Relaxed surfaces of Pt2RhCu (R-3m)

Miller indices refer to the conventional cell with roughly a = 2.7 Å, c = 52.9 Å. A slab's termination, or an adsorbate's site, needn't be the most stable one. Unless it was free, the lattice is the bulk crystal's, which may come from another functional.

A (0001) slab (2 Cu, 4 Pt and 2 Rh atoms), relaxed in r2SCAN:
8
Lattice="2.7227 0 0 -1.3613 2.3579 0 0 0 29.4628" pbc="T T F"
Pt 0 0 7.172
Cu 1.361 0.786 9.265
Pt 0 1.572 11.385
Rh 0 0 13.673
Rh 1.361 0.786 15.79
Pt 0 1.572 18.078
Cu 0 0 20.197
Pt 1.361 0.786 22.291

A (0001) slab with H added as an adsorbate (14 Cu, 1 H, 28 Pt and 14 Rh atoms), relaxed in r2SCAN with the first 28 atoms held:
57
Lattice="-1.3613 7.0737 0 -6.8067 2.3579 0 0 0 29.4628" pbc="T T F"
Pt 0 0 5.922
Pt -4.084 2.358 5.922
Pt -1.361 2.358 5.922
Pt -5.445 4.716 5.922
Pt -2.723 4.716 5.922
Pt -6.807 7.074 5.922
Pt -4.084 7.074 5.922
Cu -1.361 0.786 8.015
Cu -5.445 3.144 8.015
Cu -2.723 3.144 8.015
Cu -6.807 5.502 8.015
Cu -4.084 5.502 8.015
Cu -1.361 5.502 8.015
Cu -5.445 7.86 8.015
Pt -2.723 1.572 10.135
Pt -6.807 3.93 10.135
Pt -4.084 3.93 10.135
Pt -1.361 3.93 10.135
Pt -5.445 6.288 10.135
Pt -2.723 6.288 10.135
Pt -6.807 8.646 10.135
Rh 0 0 12.423
Rh -4.084 2.358 12.423
Rh -1.361 2.358 12.423
Rh -5.445 4.716 12.423
Rh -2.723 4.716 12.423
Rh -6.807 7.074 12.423
Rh -4.084 7.074 12.423
Rh -1.363 0.789 14.537
Rh -5.446 3.143 14.536
Rh -2.724 3.141 14.537
Rh -6.807 5.502 14.536
Rh -4.083 5.502 14.536
Rh -1.361 5.502 14.537
Rh -5.442 7.86 14.537
Pt -2.723 1.572 16.835
Pt -6.809 3.93 16.82
Pt -4.083 3.928 16.82
Pt -1.362 3.928 16.82
Pt -5.444 6.289 16.82
Pt -2.724 6.289 16.82
Pt -6.805 8.646 16.82
Cu -6.806 2.361 18.929
Cu -5.445 4.716 18.924
Cu -2.725 4.715 18.929
Cu -6.805 7.072 18.929
Cu -4.077 2.355 18.955
Cu -1.367 2.354 18.955
Cu -4.085 7.081 18.955
Pt -5.465 3.155 21.014
Pt -6.788 5.513 21.014
Pt -4.084 5.48 21.014
Pt -1.361 5.502 21.007
Pt -1.325 0.766 21.068
Pt -2.723 3.185 21.068
Pt -5.481 7.838 21.068
H -2.723 1.572 21.916

A (0001) slab with H added as an adsorbate (14 Cu, 1 H, 28 Pt and 14 Rh atoms), relaxed in r2SCAN with the first 28 atoms held:
57
Lattice="-1.3613 7.0737 0 -6.8067 2.3579 0 0 0 29.4628" pbc="T T F"
Pt 0 0 5.922
Pt -4.084 2.358 5.922
Pt -1.361 2.358 5.922
Pt -5.445 4.716 5.922
Pt -2.723 4.716 5.922
Pt -6.807 7.074 5.922
Pt -4.084 7.074 5.922
Cu -1.361 0.786 8.015
Cu -5.445 3.144 8.015
Cu -2.723 3.144 8.015
Cu -6.807 5.502 8.015
Cu -4.084 5.502 8.015
Cu -1.361 5.502 8.015
Cu -5.445 7.86 8.015
Pt -2.723 1.572 10.135
Pt -6.807 3.93 10.135
Pt -4.084 3.93 10.135
Pt -1.361 3.93 10.135
Pt -5.445 6.288 10.135
Pt -2.723 6.288 10.135
Pt -6.807 8.646 10.135
Rh 0 0 12.423
Rh -4.084 2.358 12.423
Rh -1.361 2.358 12.423
Rh -5.445 4.716 12.423
Rh -2.723 4.716 12.423
Rh -6.807 7.074 12.423
Rh -4.084 7.074 12.423
Rh -1.36 0.784 14.537
Rh -5.448 3.143 14.537
Rh -2.723 3.144 14.538
Rh -6.809 5.499 14.538
Rh -4.081 5.501 14.538
Rh -1.361 5.504 14.537
Rh -5.447 7.863 14.538
Pt -2.722 1.572 16.822
Pt -6.807 3.928 16.829
Pt -4.084 3.93 16.822
Pt -1.361 3.93 16.822
Pt -5.445 6.288 16.816
Pt -2.721 6.289 16.829
Pt -6.809 8.647 16.829
Cu -4.088 2.359 18.938
Cu -1.36 2.353 18.938
Cu -5.446 4.712 18.934
Cu -2.719 4.719 18.938
Cu -6.809 7.077 18.934
Cu -4.08 7.075 18.934
Cu 0 0 18.969
Pt -2.723 3.144 21.016
Pt -6.807 5.522 21.015
Pt -4.101 5.491 21.015
Pt -5.428 7.85 21.015
Pt -1.397 0.803 21.071
Pt -5.412 3.166 21.071
Pt -1.358 5.462 21.071
H 0 0 21.921

A (0001) slab with H added as an adsorbate (14 Cu, 1 H, 28 Pt and 14 Rh atoms), relaxed in r2SCAN with the first 28 atoms held:
57
Lattice="-1.3613 7.0737 0 -6.8067 2.3579 0 0 0 29.4628" pbc="T T F"
Pt 0 0 5.922
Pt -4.084 2.358 5.922
Pt -1.361 2.358 5.922
Pt -5.445 4.716 5.922
Pt -2.723 4.716 5.922
Pt -6.807 7.074 5.922
Pt -4.084 7.074 5.922
Cu -1.361 0.786 8.015
Cu -5.445 3.144 8.015
Cu -2.723 3.144 8.015
Cu -6.807 5.502 8.015
Cu -4.084 5.502 8.015
Cu -1.361 5.502 8.015
Cu -5.445 7.86 8.015
Pt -2.723 1.572 10.135
Pt -6.807 3.93 10.135
Pt -4.084 3.93 10.135
Pt -1.361 3.93 10.135
Pt -5.445 6.288 10.135
Pt -2.723 6.288 10.135
Pt -6.807 8.646 10.135
Rh 0 0 12.423
Rh -4.084 2.358 12.423
Rh -1.361 2.358 12.423
Rh -5.445 4.716 12.423
Rh -2.723 4.716 12.423
Rh -6.807 7.074 12.423
Rh -4.084 7.074 12.423
Rh -1.356 0.784 14.54
Rh -5.445 3.144 14.545
Rh -2.724 3.144 14.545
Rh -6.806 5.501 14.545
Rh -4.088 5.498 14.54
Rh -1.361 5.503 14.545
Rh -5.446 7.866 14.54
Pt -2.724 1.571 16.828
Pt -6.807 3.93 16.84
Pt -4.084 3.93 16.84
Pt -1.361 3.93 16.831
Pt -5.444 6.287 16.828
Pt -2.723 6.289 16.828
Pt -6.807 8.646 16.84
Cu -1.365 2.357 18.947
Cu -2.722 4.719 18.947
Cu -6.804 7.071 18.947
Cu -4.084 7.074 18.942
Cu -6.79 2.365 18.959
Cu -4.098 2.368 18.959
Cu -5.447 4.698 18.959
Pt -1.367 0.779 21.032
Pt -2.717 3.15 21.033
Pt -6.814 5.504 21.033
Pt -4.088 5.51 21.032
Pt -1.359 5.494 21.033
Pt -5.436 7.859 21.032
Pt -5.445 3.144 21.16
H -5.445 3.144 22.701

A (0001) slab with O2H added as an adsorbate (14 Cu, 1 H, 2 O, 28 Pt and 14 Rh atoms), relaxed in r2SCAN with the first 28 atoms held:
59
Lattice="-1.3613 7.0737 0 -6.8067 2.3579 0 0 0 29.4628" pbc="T T F"
Pt 0 0 5.922
Pt -4.084 2.358 5.922
Pt -1.361 2.358 5.922
Pt -5.445 4.716 5.922
Pt -2.723 4.716 5.922
Pt -6.807 7.074 5.922
Pt -4.084 7.074 5.922
Cu -1.361 0.786 8.015
Cu -5.445 3.144 8.015
Cu -2.723 3.144 8.015
Cu -6.807 5.502 8.015
Cu -4.084 5.502 8.015
Cu -1.361 5.502 8.015
Cu -5.445 7.86 8.015
Pt -2.723 1.572 10.135
Pt -6.807 3.93 10.135
Pt -4.084 3.93 10.135
Pt -1.361 3.93 10.135
Pt -5.445 6.288 10.135
Pt -2.723 6.288 10.135
Pt -6.807 8.646 10.135
Rh 0 0 12.423
Rh -4.084 2.358 12.423
Rh -1.361 2.358 12.423
Rh -5.445 4.716 12.423
Rh -2.723 4.716 12.423
Rh -6.807 7.074 12.423
Rh -4.084 7.074 12.423
Rh -1.361 0.786 14.543
Rh -5.449 3.142 14.541
Rh -2.724 3.146 14.544
Rh -6.806 5.507 14.541
Rh -4.081 5.499 14.54
Rh -1.361 5.501 14.543
Rh -5.446 7.858 14.544
Pt -2.723 1.573 16.824
Pt -6.805 3.923 16.827
Pt -4.078 3.937 16.834
Pt -1.359 3.928 16.836
Pt -5.451 6.291 16.835
Pt -2.724 6.287 16.829
Pt -6.806 8.647 16.832
Cu -1.356 2.348 18.942
Cu -4.082 2.365 18.935
Cu -5.456 4.716 18.927
Cu -4.081 7.082 18.938
Cu -2.678 4.736 18.967
Cu -1.365 7.035 18.958
Cu -6.842 7.099 18.968
Pt -1.37 0.792 21.03
Pt -2.721 3.135 21.021
Pt -5.444 3.167 21.012
Pt -6.796 5.505 21.024
Pt -4.103 5.498 21.014
Pt -5.436 7.875 21.021
Pt -1.366 5.51 21.16
O -1.359 5.569 23.163
O -2.102 6.65 23.669
H -2.99 6.264 23.772
